Relaxed structures from a DFT study of these cases:
- HfI4 adsorbed on a full inhibitor layer of acetic acid (bound by AcOH → C2H3O2* + ½ H2; 7.6 per nm²) on bare Ru(0001)
- the reaction HfI4 → HfI3* + I* at a full inhibitor layer of acetic acid (bound by AcOH → C2H3O2* + ½ H2; 7.6 per nm²) on bare Ru(0001)
- the reaction [C2H3O2]* + HfI4 → I* + [C2H3O2]HfI3* at a full inhibitor layer of acetic acid (bound by AcOH → C2H3O2* + ½ H2; 7.6 per nm²) on bare Ru(0001)
- HfI4 adsorbed on a full inhibitor layer of acetic acid (bound by AcOH → C2H3O2* + ½ H2; 7.6 per nm²), less one molecule per cell, on bare Ru(0001)
- the reaction HfI4 → HfI3* + I* at a full inhibitor layer of acetic acid (bound by AcOH → C2H3O2* + ½ H2; 7.6 per nm²), less one molecule per cell, on bare Ru(0001)
- the reaction [C2H3O2]* + HfI4 → I* + [C2H3O2]HfI3* at a full inhibitor layer of acetic acid (bound by AcOH → C2H3O2* + ½ H2; 7.6 per nm²), less one molecule per cell, on bare Ru(0001)

They can include metastable forms and reference structures, such as a clean host or a free molecule. Learned potentials proposed many of the starting structures, and made any amorphous part.

A slab (C24H36HfI4O24Ru100), relaxed in r2SCAN+rVV10 with the first 50 atoms held:
189
Lattice="13.485 0 0 -6.7425 11.6784 0 0 0 30" pbc="T T F"
Ru 0 1.557 6
Ru 2.697 1.557 6
Ru 5.394 1.557 6
Ru 8.091 1.557 6
Ru 10.788 1.557 6
Ru -1.349 3.893 6
Ru 1.348 3.893 6
Ru 4.045 3.893 6
Ru 6.742 3.893 6
Ru 9.439 3.893 6
Ru -2.697 6.229 6
Ru 0 6.229 6
Ru 2.697 6.229 6
Ru 5.394 6.229 6
Ru 8.091 6.229 6
Ru -4.046 8.564 6
Ru -1.349 8.564 6
Ru 1.348 8.564 6
Ru 4.045 8.564 6
Ru 6.742 8.564 6
Ru -5.394 10.9 6
Ru -2.697 10.9 6
Ru 0 10.9 6
Ru 2.697 10.9 6
Ru 5.394 10.9 6
Ru 1.348 0.779 8.126
Ru 4.045 0.779 8.126
Ru 6.742 0.779 8.126
Ru 9.439 0.779 8.126
Ru 12.136 0.779 8.126
Ru 0 3.114 8.126
Ru 2.697 3.114 8.126
Ru 5.394 3.114 8.126
Ru 8.091 3.114 8.126
Ru 10.788 3.114 8.126
Ru -1.349 5.45 8.126
Ru 1.348 5.45 8.126
Ru 4.045 5.45 8.126
Ru 6.742 5.45 8.126
Ru 9.439 5.45 8.126
Ru -2.697 7.786 8.126
Ru 0 7.786 8.126
Ru 2.697 7.786 8.126
Ru 5.394 7.786 8.126
Ru 8.091 7.786 8.126
Ru -4.046 10.121 8.126
Ru -1.349 10.121 8.126
Ru 1.348 10.121 8.126
Ru 4.045 10.121 8.126
Ru 6.742 10.121 8.126
Ru 0.002 1.562 10.25
Ru 4.049 3.89 10.25
Ru 2.689 6.225 10.248
Ru 5.385 6.222 10.246
Ru -4.037 8.56 10.245
Ru 4.042 8.566 10.246
Ru 6.747 8.562 10.233
Ru -5.394 10.903 10.245
Ru 5.392 10.91 10.247
Ru 2.701 1.554 10.257
Ru 5.399 1.553 10.259
Ru 8.09 1.554 10.256
Ru 10.791 1.561 10.262
Ru -1.348 3.892 10.258
Ru 1.35 3.897 10.255
Ru 6.747 3.891 10.256
Ru 9.441 3.889 10.267
Ru -2.704 6.227 10.251
Ru -0.003 6.23 10.254
Ru 8.091 6.217 10.251
Ru -1.349 8.565 10.257
Ru 1.351 8.567 10.253
Ru -2.696 10.898 10.257
Ru -0.004 10.898 10.261
Ru 2.697 10.903 10.259
Ru 1.35 0.748 12.287
Ru 4.069 0.788 12.302
Ru 6.772 0.752 12.3
Ru 9.482 0.794 12.307
Ru 12.138 0.777 12.294
Ru 0.036 3.111 12.296
Ru 2.678 3.124 12.29
Ru 5.393 3.084 12.291
Ru 8.102 3.12 12.301
Ru 10.821 3.14 12.311
Ru -1.372 5.447 12.284
Ru 4.042 5.448 12.281
Ru 9.396 5.446 12.313
Ru 1.336 5.48 12.3
Ru 6.686 5.452 12.303
Ru -2.702 7.791 12.294
Ru 0.023 7.773 12.289
Ru 2.731 7.805 12.289
Ru 5.421 7.796 12.253
Ru 8.086 7.785 12.261
Ru -4.068 10.141 12.289
Ru -1.371 10.09 12.307
Ru 1.335 10.136 12.298
Ru 4.046 10.103 12.292
Ru 6.734 10.094 12.262
O 11.992 0.743 14.348
O 5.316 2.884 14.341
O 8.158 3.288 14.346
O -1.456 5.337 14.337
O 4.133 5.475 14.331
O 0.158 7.633 14.344
O -2.668 7.946 14.347
O 1.352 0.53 14.356
O 6.917 0.566 14.358
O 9.747 0.848 14.369
O 4.191 0.942 14.377
O 0.256 3.08 14.357
O 2.495 3.133 14.356
O 11.014 3.341 14.404
O 9.123 5.322 14.387
O 6.369 5.431 14.396
O 1.289 5.696 14.37
O 2.945 7.955 14.366
O -1.508 9.872 14.371
O 3.984 9.934 14.376
O -4.176 10.331 14.372
O 1.242 10.275 14.369
I 6.816 8.508 14.509
C 10.877 0.813 14.932
C 4.774 1.912 14.933
C 1.377 3.059 14.933
C -1.918 4.336 14.944
C 8.553 4.331 14.933
C 5.23 5.452 14.945
C 0.769 6.698 14.929
C -2.118 8.919 14.93
C -4.826 11.247 14.942
C 0.692 11.254 14.941
C 3.5 8.922 14.951
C 10.895 0.838 16.433
C 4.845 1.937 16.43
C 1.388 2.947 16.43
C -1.793 4.386 16.441
C 8.355 4.367 16.421
C 5.167 5.515 16.443
C 0.86 6.807 16.424
C 3.65 8.849 16.446
C -2.19 8.935 16.43
C -4.992 11.16 16.433
C 0.63 11.254 16.44
H 5.886 2.065 16.73
H 2.166 2.254 16.741
H 7.511 3.734 16.682
H -0.742 4.511 16.691
H 1.071 7.841 16.691
H 4.649 9.181 16.733
H -4.976 10.118 16.749
H -0.412 11.33 16.747
H -5.93 11.63 16.724
H 7.906 0.447 16.823
H 11.87 1.166 16.789
H 10.106 1.492 16.803
H 0.424 2.603 16.795
H 4.276 2.788 16.803
H -2.333 5.262 16.805
H 8.186 5.392 16.75
H 4.129 5.553 16.767
H 1.638 6.153 16.814
H 5.71 6.395 16.797
H 3.481 7.836 16.798
H -2.942 8.221 16.763
H -1.215 8.659 16.836
H -2.431 9.938 16.779
H 1.058 10.342 16.849
H 3.967 11.508 16.804
H 2.573 0.013 16.922
H 4.454 1.017 16.856
H 11.316 3.482 16.911
H 1.617 3.925 16.86
H 9.24 3.967 16.914
H 5.653 4.642 16.872
H -0.101 6.535 16.862
H 2.925 9.515 16.916
O 7.532 7.748 17.983
H 9.363 6.051 18.645
C 8.411 7.949 18.769
H -3.038 7.404 19.089
C 9.452 6.972 19.215
O -4.945 9.163 19.38
I 0.134 0.873 19.844
I -2.234 11.669 19.874
H 9.32 6.769 20.279
Hf -4.698 10.744 20.391
I -4.842 10.005 22.961

A slab (C22H33HfI4O22Ru100), relaxed in r2SCAN+rVV10 with the first 50 atoms held:
182
Lattice="13.485 0 0 -6.7425 11.6784 0 0 0 30" pbc="T T F"
Ru 0 1.557 6
Ru 2.697 1.557 6
Ru 5.394 1.557 6
Ru 8.091 1.557 6
Ru 10.788 1.557 6
Ru -1.349 3.893 6
Ru 1.348 3.893 6
Ru 4.045 3.893 6
Ru 6.742 3.893 6
Ru 9.439 3.893 6
Ru -2.697 6.229 6
Ru 0 6.229 6
Ru 2.697 6.229 6
Ru 5.394 6.229 6
Ru 8.091 6.229 6
Ru -4.046 8.564 6
Ru -1.349 8.564 6
Ru 1.348 8.564 6
Ru 4.045 8.564 6
Ru 6.742 8.564 6
Ru -5.394 10.9 6
Ru -2.697 10.9 6
Ru 0 10.9 6
Ru 2.697 10.9 6
Ru 5.394 10.9 6
Ru 1.348 0.779 8.126
Ru 4.045 0.779 8.126
Ru 6.742 0.779 8.126
Ru 9.439 0.779 8.126
Ru 12.136 0.779 8.126
Ru 0 3.114 8.126
Ru 2.697 3.114 8.126
Ru 5.394 3.114 8.126
Ru 8.091 3.114 8.126
Ru 10.788 3.114 8.126
Ru -1.349 5.45 8.126
Ru 1.348 5.45 8.126
Ru 4.045 5.45 8.126
Ru 6.742 5.45 8.126
Ru 9.439 5.45 8.126
Ru -2.697 7.786 8.126
Ru 0 7.786 8.126
Ru 2.697 7.786 8.126
Ru 5.394 7.786 8.126
Ru 8.091 7.786 8.126
Ru -4.046 10.121 8.126
Ru -1.349 10.121 8.126
Ru 1.348 10.121 8.126
Ru 4.045 10.121 8.126
Ru 6.742 10.121 8.126
Ru 0.004 1.563 10.247
Ru -2.704 6.227 10.249
Ru 5.388 6.226 10.248
Ru -4.045 8.556 10.246
Ru 4.047 8.565 10.244
Ru 6.746 8.562 10.243
Ru -5.395 10.899 10.242
Ru 5.396 10.907 10.241
Ru 2.703 1.554 10.258
Ru 5.399 1.553 10.262
Ru 8.089 1.555 10.26
Ru 10.789 1.561 10.261
Ru -1.349 3.892 10.258
Ru 1.351 3.897 10.256
Ru 4.052 3.89 10.253
Ru 6.747 3.895 10.262
Ru 9.438 3.889 10.269
Ru -0.002 6.23 10.254
Ru 2.69 6.226 10.25
Ru 8.087 6.227 10.254
Ru -1.35 8.566 10.258
Ru 1.352 8.567 10.254
Ru -2.698 10.896 10.259
Ru -0.004 10.898 10.263
Ru 2.698 10.902 10.26
Ru 5.428 7.801 12.245
Ru 6.729 10.09 12.248
Ru 1.351 0.739 12.285
Ru 6.773 0.748 12.308
Ru 4.065 0.783 12.306
Ru 9.484 0.79 12.31
Ru 12.14 0.775 12.286
Ru 0.036 3.11 12.296
Ru 2.677 3.121 12.292
Ru 5.393 3.083 12.303
Ru 8.096 3.125 12.306
Ru 10.818 3.142 12.312
Ru -1.372 5.445 12.283
Ru 4.047 5.449 12.284
Ru 1.337 5.483 12.303
Ru 6.689 5.488 12.313
Ru 9.393 5.453 12.309
Ru -2.706 7.789 12.293
Ru 0.024 7.775 12.29
Ru 2.74 7.807 12.291
Ru 8.067 7.795 12.269
Ru -4.096 10.115 12.288
Ru -1.379 10.092 12.311
Ru 1.342 10.133 12.301
Ru 4.075 10.093 12.289
O 1.321 0.478 14.35
O 12.01 0.74 14.339
O -1.452 5.333 14.333
O 4.146 5.473 14.338
O 0.165 7.642 14.341
O -2.674 7.932 14.347
O 6.926 0.547 14.365
O 9.764 0.821 14.378
O 4.175 0.929 14.378
O 5.306 2.873 14.36
O 0.25 3.068 14.36
O 2.487 3.122 14.354
O 8.133 3.323 14.353
O 11.006 3.343 14.404
O 9.127 5.344 14.381
O 1.293 5.704 14.374
O 6.379 5.653 14.41
O 3.004 7.951 14.375
O -1.553 9.881 14.372
O 4.189 9.851 14.369
O -4.416 10.155 14.361
O 1.281 10.269 14.374
C 10.898 0.802 14.932
C 4.758 1.896 14.942
C 1.371 3.043 14.934
C -1.922 4.338 14.945
C 8.561 4.356 14.936
C 0.768 6.705 14.931
C -2.137 8.911 14.934
C -5 11.12 14.929
C 0.724 11.246 14.946
C 5.24 5.558 14.952
C 3.636 8.875 14.951
C 10.94 0.833 16.432
C 4.819 1.901 16.442
C 1.393 2.909 16.429
C -1.807 4.395 16.441
C 8.408 4.372 16.429
C 0.848 6.821 16.426
C 3.795 8.808 16.445
C -2.196 8.935 16.433
C -5.254 11.008 16.403
C 0.685 11.255 16.446
C 5.171 5.575 16.453
H -6.229 11.437 16.634
H 2.096 2.127 16.706
H 7.435 3.961 16.686
H -0.762 4.552 16.697
H 1.137 7.839 16.683
H 4.829 9.03 16.713
H -5.205 9.966 16.714
H 7.901 0.488 16.812
H 11.889 1.25 16.764
H 10.105 1.411 16.823
H 5.857 2.027 16.751
H 0.406 2.665 16.813
H 4.244 2.748 16.819
H 5.544 4.626 16.836
H -2.374 5.255 16.803
H 8.521 5.379 16.824
H 4.141 5.703 16.776
H 1.564 6.111 16.836
H 3.505 7.835 16.827
H -2.8 8.111 16.807
H -1.184 8.87 16.833
H -2.621 9.886 16.756
H -0.356 11.259 16.769
H 4.122 11.491 16.809
H 4.42 0.976 16.853
H 11.321 3.485 16.912
H 9.162 3.72 16.869
H 1.743 3.846 16.869
H 5.804 6.368 16.853
H -0.139 6.637 16.852
H 3.163 9.571 16.903
H 1.185 10.38 16.856
H -4.496 11.574 16.95
I 7.818 7.815 19.096
I 13.115 0.208 19.813
I -2.818 11.059 19.849
Hf -5.238 10.089 20.437
I -5.355 9.591 23.049

A slab (C22H33HfI4O22Ru100), relaxed in r2SCAN+rVV10 with the first 50 atoms held:
182
Lattice="13.485 0 0 -6.7425 11.6784 0 0 0 30" pbc="T T F"
Ru 0 1.557 6
Ru 2.697 1.557 6
Ru 5.394 1.557 6
Ru 8.091 1.557 6
Ru 10.788 1.557 6
Ru -1.349 3.893 6
Ru 1.348 3.893 6
Ru 4.045 3.893 6
Ru 6.742 3.893 6
Ru 9.439 3.893 6
Ru -2.697 6.229 6
Ru 0 6.229 6
Ru 2.697 6.229 6
Ru 5.394 6.229 6
Ru 8.091 6.229 6
Ru -4.046 8.564 6
Ru -1.349 8.564 6
Ru 1.348 8.564 6
Ru 4.045 8.564 6
Ru 6.742 8.564 6
Ru -5.394 10.9 6
Ru -2.697 10.9 6
Ru 0 10.9 6
Ru 2.697 10.9 6
Ru 5.394 10.9 6
Ru 1.348 0.779 8.126
Ru 4.045 0.779 8.126
Ru 6.742 0.779 8.126
Ru 9.439 0.779 8.126
Ru 12.136 0.779 8.126
Ru 0 3.114 8.126
Ru 2.697 3.114 8.126
Ru 5.394 3.114 8.126
Ru 8.091 3.114 8.126
Ru 10.788 3.114 8.126
Ru -1.349 5.45 8.126
Ru 1.348 5.45 8.126
Ru 4.045 5.45 8.126
Ru 6.742 5.45 8.126
Ru 9.439 5.45 8.126
Ru -2.697 7.786 8.126
Ru 0 7.786 8.126
Ru 2.697 7.786 8.126
Ru 5.394 7.786 8.126
Ru 8.091 7.786 8.126
Ru -4.046 10.121 8.126
Ru -1.349 10.121 8.126
Ru 1.348 10.121 8.126
Ru 4.045 10.121 8.126
Ru 6.742 10.121 8.126
Ru 2.688 6.225 10.249
Ru 5.388 6.224 10.249
Ru -4.05 8.556 10.242
Ru 4.049 8.568 10.245
Ru 6.741 8.559 10.241
Ru -5.398 10.899 10.248
Ru -2.694 10.9 10.245
Ru 5.4 10.903 10.25
Ru 0.008 1.56 10.256
Ru 2.703 1.556 10.254
Ru 5.398 1.552 10.259
Ru 8.088 1.556 10.258
Ru 10.79 1.562 10.261
Ru -1.349 3.89 10.259
Ru 1.35 3.899 10.258
Ru 4.052 3.891 10.252
Ru 6.748 3.895 10.259
Ru 9.44 3.89 10.269
Ru -2.703 6.228 10.252
Ru -0.003 6.232 10.255
Ru 8.091 6.225 10.252
Ru -1.349 8.565 10.256
Ru 1.35 8.566 10.254
Ru -0.002 10.897 10.262
Ru 2.7 10.903 10.259
Ru 5.414 7.789 12.243
Ru -4.056 10.107 12.239
Ru 1.358 0.729 12.294
Ru 6.77 0.749 12.306
Ru 4.058 0.781 12.302
Ru 9.48 0.793 12.305
Ru 12.133 0.782 12.289
Ru 0.035 3.109 12.301
Ru 2.676 3.121 12.289
Ru 5.392 3.084 12.298
Ru 8.094 3.126 12.302
Ru 10.817 3.142 12.313
Ru -1.372 5.444 12.283
Ru 4.043 5.45 12.282
Ru 1.333 5.486 12.305
Ru 6.69 5.486 12.305
Ru 9.392 5.454 12.311
Ru -2.718 7.797 12.295
Ru 0.016 7.78 12.292
Ru 2.738 7.806 12.29
Ru 8.083 7.791 12.262
Ru -1.384 10.098 12.305
Ru 1.343 10.135 12.299
Ru 4.065 10.098 12.286
Ru 6.767 10.101 12.288
O 11.991 0.765 14.346
O 2.492 3.126 14.348
O 8.124 3.322 14.348
O -1.463 5.344 14.334
O 4.145 5.473 14.336
O 0.131 7.649 14.345
O 1.37 0.4 14.366
O 6.92 0.553 14.362
O 9.746 0.834 14.374
O 4.172 0.933 14.366
O 5.303 2.878 14.358
O 0.256 3.053 14.374
O 11.002 3.351 14.407
O 9.118 5.342 14.386
O 1.275 5.717 14.377
O 6.376 5.691 14.399
O 2.996 7.947 14.375
O -2.78 8.006 14.367
O -1.617 9.93 14.378
O 4.135 9.875 14.355
O 7.029 10.108 14.362
O 1.261 10.268 14.373
C 10.876 0.821 14.935
C 4.75 1.899 14.935
C 1.382 3.043 14.939
C -1.935 4.35 14.948
C 8.551 4.352 14.936
C 5.238 5.58 14.946
C 0.737 6.711 14.935
C 3.61 8.89 14.943
C -2.216 8.975 14.95
C -5.897 11.084 14.94
C 0.711 11.249 14.945
C 10.91 0.846 16.434
C 4.796 1.899 16.435
C 1.428 2.91 16.433
C -1.836 4.418 16.444
C 8.392 4.358 16.428
C 5.173 5.599 16.446
C 0.803 6.818 16.431
C 3.777 8.838 16.437
C -2.28 9.013 16.449
C -5.816 11.042 16.437
C 0.661 11.254 16.444
H 2.026 2.036 16.686
H 7.404 3.98 16.676
H -0.795 4.585 16.714
H 1.163 7.812 16.694
H 4.812 9.073 16.692
H 7.845 0.5 16.818
H 4.374 0.98 16.836
H 10.021 1.332 16.831
H 11.81 1.355 16.774
H 5.833 2.006 16.756
H 4.231 2.752 16.811
H 5.477 4.622 16.822
H -2.413 5.276 16.795
H 8.536 5.357 16.833
H 4.152 5.788 16.77
H -0.203 6.712 16.84
H 3.503 7.866 16.831
H -2.945 8.241 16.827
H -1.275 8.861 16.846
H -2.618 9.998 16.78
H 7.312 10.085 16.812
H -4.784 11.208 16.751
H -0.383 11.229 16.757
H 4.204 11.497 16.801
H 0.321 0.171 16.852
H 0.43 2.801 16.85
H 11.29 3.51 16.918
H 9.121 3.677 16.865
H 1.919 3.787 16.86
H 1.455 6.057 16.853
H 5.856 6.344 16.853
H 3.143 9.599 16.894
H 1.18 10.393 16.858
I 8.004 7.673 18.986
I -3.619 11.543 19.823
I 5.508 11.117 19.928
Hf -5.648 9.913 20.428
I 7.965 9.282 23.011

A slab (C22H33HfI4O22Ru100), relaxed in r2SCAN+rVV10 with the first 50 atoms held:
182
Lattice="13.485 0 0 -6.7425 11.6784 0 0 0 30" pbc="T T F"
Ru 0 1.557 6
Ru 2.697 1.557 6
Ru 5.394 1.557 6
Ru 8.091 1.557 6
Ru 10.788 1.557 6
Ru -1.349 3.893 6
Ru 1.348 3.893 6
Ru 4.045 3.893 6
Ru 6.742 3.893 6
Ru 9.439 3.893 6
Ru -2.697 6.229 6
Ru 0 6.229 6
Ru 2.697 6.229 6
Ru 5.394 6.229 6
Ru 8.091 6.229 6
Ru -4.046 8.564 6
Ru -1.349 8.564 6
Ru 1.348 8.564 6
Ru 4.045 8.564 6
Ru 6.742 8.564 6
Ru -5.394 10.9 6
Ru -2.697 10.9 6
Ru 0 10.9 6
Ru 2.697 10.9 6
Ru 5.394 10.9 6
Ru 1.348 0.779 8.126
Ru 4.045 0.779 8.126
Ru 6.742 0.779 8.126
Ru 9.439 0.779 8.126
Ru 12.136 0.779 8.126
Ru 0 3.114 8.126
Ru 2.697 3.114 8.126
Ru 5.394 3.114 8.126
Ru 8.091 3.114 8.126
Ru 10.788 3.114 8.126
Ru -1.349 5.45 8.126
Ru 1.348 5.45 8.126
Ru 4.045 5.45 8.126
Ru 6.742 5.45 8.126
Ru 9.439 5.45 8.126
Ru -2.697 7.786 8.126
Ru 0 7.786 8.126
Ru 2.697 7.786 8.126
Ru 5.394 7.786 8.126
Ru 8.091 7.786 8.126
Ru -4.046 10.121 8.126
Ru -1.349 10.121 8.126
Ru 1.348 10.121 8.126
Ru 4.045 10.121 8.126
Ru 6.742 10.121 8.126
Ru 0.002 1.563 10.243
Ru 9.442 3.885 10.245
Ru 8.088 6.222 10.242
Ru -4.038 8.562 10.245
Ru 4.04 8.564 10.246
Ru 6.746 8.562 10.23
Ru -5.394 10.903 10.244
Ru 5.389 10.906 10.244
Ru 2.703 1.561 10.26
Ru 5.402 1.559 10.269
Ru 8.089 1.56 10.279
Ru 10.788 1.558 10.258
Ru -1.35 3.893 10.251
Ru 1.352 3.898 10.261
Ru 4.048 3.891 10.272
Ru 6.739 3.884 10.251
Ru -2.7 6.229 10.256
Ru 0.002 6.228 10.257
Ru 2.698 6.214 10.272
Ru 5.381 6.22 10.251
Ru -1.349 8.566 10.257
Ru 1.353 8.564 10.253
Ru -2.694 10.9 10.257
Ru -0.004 10.902 10.265
Ru 2.695 10.904 10.261
Ru 1.348 0.75 12.282
Ru 4.066 0.791 12.297
Ru 6.773 0.753 12.319
Ru 9.484 0.793 12.32
Ru 12.137 0.774 12.282
Ru 0.021 3.113 12.285
Ru 2.666 3.127 12.314
Ru 5.395 3.085 12.321
Ru 8.109 3.15 12.294
Ru 10.803 3.138 12.293
Ru -1.375 5.443 12.287
Ru 4.079 5.45 12.324
Ru 1.333 5.476 12.317
Ru 6.711 5.462 12.263
Ru 9.411 5.454 12.265
Ru -2.705 7.796 12.295
Ru 0.018 7.774 12.286
Ru 2.731 7.791 12.291
Ru 5.422 7.796 12.251
Ru 8.092 7.782 12.26
Ru -4.072 10.145 12.288
Ru -1.374 10.091 12.312
Ru 1.331 10.13 12.296
Ru 4.041 10.093 12.294
Ru 6.732 10.093 12.26
O 8.384 4.529 14.102
O 1.338 0.541 14.343
O 12.023 0.711 14.331
O 0.177 3.076 14.333
O 5.071 5.563 14.325
O 0.104 7.642 14.336
O -2.703 7.954 14.346
O 6.931 0.54 14.392
O 9.782 0.797 14.401
O 4.164 0.924 14.358
O 5.308 2.852 14.41
O 2.417 3.123 14.398
O 10.872 3.348 14.371
O -1.567 5.327 14.35
O 1.203 5.694 14.398
O 2.948 7.885 14.367
O -1.535 9.873 14.379
O 3.958 9.884 14.376
O 1.24 10.243 14.359
O -4.2 10.34 14.364
I 6.819 8.476 14.506
C 10.925 0.736 14.945
C 1.28 3.047 14.942
C -2.081 4.342 14.945
C 0.644 6.685 14.948
C -2.17 8.935 14.939
C -4.827 11.27 14.94
C 4.762 1.852 14.962
C 3.449 8.886 14.954
C 0.724 11.224 14.958
C 8.378 4.383 15.352
H 8.834 2.337 15.463
H 7.142 2.715 15.541
H 2.866 5.229 15.581
C 4.966 5.523 15.559
C 8.119 3.037 15.904
O 8.592 5.378 16.14
C 3.701 5.241 16.272
O 5.998 5.744 16.319
C 11.016 0.719 16.442
C 1.199 2.946 16.437
C -2.083 4.381 16.439
C 0.565 6.743 16.445
C 3.533 8.827 16.446
C -2.299 8.966 16.433
C -4.938 11.227 16.433
C 4.823 1.745 16.457
C 0.722 11.183 16.457
H 4.987 0.707 16.738
H 0.313 2.38 16.715
H -0.415 6.377 16.749
H 4.416 8.241 16.712
H 4.951 11.599 16.748
H -5.887 11.659 16.746
H 11.453 1.663 16.77
H -1.088 4.128 16.803
H 3.808 4.27 16.76
H -2.328 5.384 16.78
H 0.648 7.778 16.771
H -3.152 8.37 16.751
H -2.403 9.992 16.78
H -4.855 10.205 16.793
H 1.56 10.593 16.82
H -0.199 10.694 16.779
H 2.615 0.135 16.871
H 7.489 0.507 16.879
H 10.042 0.593 16.909
H 3.87 2.058 16.881
H 5.595 2.38 16.883
H 2.081 2.469 16.851
H 10.685 3.683 16.862
H 1.126 3.949 16.861
H 1.331 6.138 16.921
H 2.662 8.333 16.867
H -1.402 8.538 16.882
H 3.664 9.816 16.875
H 8.169 3.017 16.993
H 3.571 5.976 17.067
Hf 7.421 5.934 17.729
I 6.702 8.451 18.512
I 6.13 4.157 19.347
I 9.726 5.984 19.293

A slab (C22H33HfI4O22Ru100), relaxed in r2SCAN+rVV10 with the first 50 atoms held:
182
Lattice="13.485 0 0 -6.7425 11.6784 0 0 0 30" pbc="T T F"
Ru 0 1.557 6
Ru 2.697 1.557 6
Ru 5.394 1.557 6
Ru 8.091 1.557 6
Ru 10.788 1.557 6
Ru -1.349 3.893 6
Ru 1.348 3.893 6
Ru 4.045 3.893 6
Ru 6.742 3.893 6
Ru 9.439 3.893 6
Ru -2.697 6.229 6
Ru 0 6.229 6
Ru 2.697 6.229 6
Ru 5.394 6.229 6
Ru 8.091 6.229 6
Ru -4.046 8.564 6
Ru -1.349 8.564 6
Ru 1.348 8.564 6
Ru 4.045 8.564 6
Ru 6.742 8.564 6
Ru -5.394 10.9 6
Ru -2.697 10.9 6
Ru 0 10.9 6
Ru 2.697 10.9 6
Ru 5.394 10.9 6
Ru 1.348 0.779 8.126
Ru 4.045 0.779 8.126
Ru 6.742 0.779 8.126
Ru 9.439 0.779 8.126
Ru 12.136 0.779 8.126
Ru 0 3.114 8.126
Ru 2.697 3.114 8.126
Ru 5.394 3.114 8.126
Ru 8.091 3.114 8.126
Ru 10.788 3.114 8.126
Ru -1.349 5.45 8.126
Ru 1.348 5.45 8.126
Ru 4.045 5.45 8.126
Ru 6.742 5.45 8.126
Ru 9.439 5.45 8.126
Ru -2.697 7.786 8.126
Ru 0 7.786 8.126
Ru 2.697 7.786 8.126
Ru 5.394 7.786 8.126
Ru 8.091 7.786 8.126
Ru -4.046 10.121 8.126
Ru -1.349 10.121 8.126
Ru 1.348 10.121 8.126
Ru 4.045 10.121 8.126
Ru 6.742 10.121 8.126
Ru 0.002 1.563 10.249
Ru 2.69 6.225 10.248
Ru 5.39 6.221 10.248
Ru -4.037 8.559 10.247
Ru 4.042 8.565 10.246
Ru 6.748 8.562 10.236
Ru -5.393 10.903 10.246
Ru 5.392 10.909 10.246
Ru 2.703 1.555 10.258
Ru 5.399 1.552 10.261
Ru 8.092 1.556 10.263
Ru 10.79 1.56 10.26
Ru -1.349 3.893 10.256
Ru 1.35 3.897 10.254
Ru 4.051 3.889 10.251
Ru 6.745 3.894 10.254
Ru 9.439 3.892 10.268
Ru -2.705 6.224 10.259
Ru -0.005 6.23 10.256
Ru 8.09 6.218 10.253
Ru -1.348 8.564 10.258
Ru 1.35 8.566 10.255
Ru -2.696 10.899 10.259
Ru -0.002 10.902 10.262
Ru 2.696 10.905 10.26
Ru 1.351 0.75 12.287
Ru 4.07 0.788 12.306
Ru 6.776 0.758 12.307
Ru 9.483 0.796 12.317
Ru 12.137 0.777 12.29
Ru 0.034 3.113 12.293
Ru 2.676 3.124 12.291
Ru 5.398 3.081 12.295
Ru 8.091 3.107 12.282
Ru 10.807 3.14 12.301
Ru -1.368 5.443 12.289
Ru 4.046 5.449 12.28
Ru 6.699 5.444 12.307
Ru 9.399 5.449 12.323
Ru 1.337 5.48 12.296
Ru -2.695 7.796 12.295
Ru 0.023 7.772 12.295
Ru 2.73 7.802 12.287
Ru 5.42 7.795 12.255
Ru 8.084 7.79 12.265
Ru -4.069 10.141 12.292
Ru -1.368 10.092 12.305
Ru 1.334 10.136 12.297
Ru 4.044 10.1 12.29
Ru 6.732 10.098 12.262
O 12.008 0.734 14.346
O 4.149 5.47 14.337
O -2.66 7.96 14.349
O 1.355 0.541 14.354
O 6.944 0.582 14.385
O 9.763 0.847 14.402
O 4.191 0.94 14.393
O 5.326 2.872 14.367
H 8.685 2.996 14.431
O 0.248 3.084 14.357
O 2.489 3.135 14.359
O 10.971 3.34 14.382
O -1.462 5.317 14.356
O 6.389 5.423 14.399
O 1.29 5.687 14.361
O 0.157 7.621 14.356
O 2.936 7.947 14.363
O -1.503 9.887 14.369
O 3.973 9.929 14.377
O -4.182 10.338 14.379
O 1.237 10.272 14.367
O 9.146 5.587 14.472
I 6.806 8.52 14.524
C 10.904 0.803 14.947
C 1.369 3.073 14.933
C -1.964 4.327 14.944
C 5.244 5.42 14.943
C 0.765 6.68 14.932
C -2.116 8.937 14.932
C 3.48 8.919 14.949
C -4.824 11.262 14.947
C 4.777 1.896 14.957
C 0.697 11.245 14.953
H 7.162 3.413 15.276
C 8.25 3.49 15.311
C 8.668 4.913 15.366
H 8.618 2.944 16.183
C 10.97 0.814 16.448
C 1.367 3.002 16.433
C -1.944 4.363 16.443
C 5.194 5.422 16.442
C 0.851 6.745 16.431
C 3.604 8.855 16.446
C -2.193 8.953 16.43
C -4.987 11.199 16.438
C 4.86 1.914 16.456
C 0.629 11.206 16.452
O 8.55 5.486 16.59
H 4.607 9.171 16.738
H -6.022 11.439 16.689
H 11.875 1.326 16.77
H 5.905 2.008 16.754
H 0.514 2.42 16.778
H 2.287 2.556 16.795
H 4.333 2.788 16.837
H 1.295 4.015 16.832
H -0.951 4.084 16.792
H 5.874 4.671 16.845
H 4.181 5.227 16.79
H -2.143 5.38 16.774
H 1.723 6.197 16.781
H 5.511 6.405 16.799
H 0.909 7.784 16.751
H 3.413 7.848 16.807
H -3.042 8.358 16.762
H -1.28 8.516 16.838
H -2.281 9.975 16.794
H -4.728 10.213 16.815
H 0.948 10.237 16.825
H -0.393 11.395 16.768
H 4.274 11.46 16.8
H 2.396 0.267 16.91
H 8.007 0.312 16.868
H 4.438 1.009 16.887
H 10.092 1.289 16.881
H 10.82 3.67 16.873
H -0.048 6.301 16.861
H 2.891 9.543 16.901
Hf 8.376 5.928 18.427
I 6.953 8.172 18.835
I 7.271 3.775 19.596
I -2.732 6.33 19.609
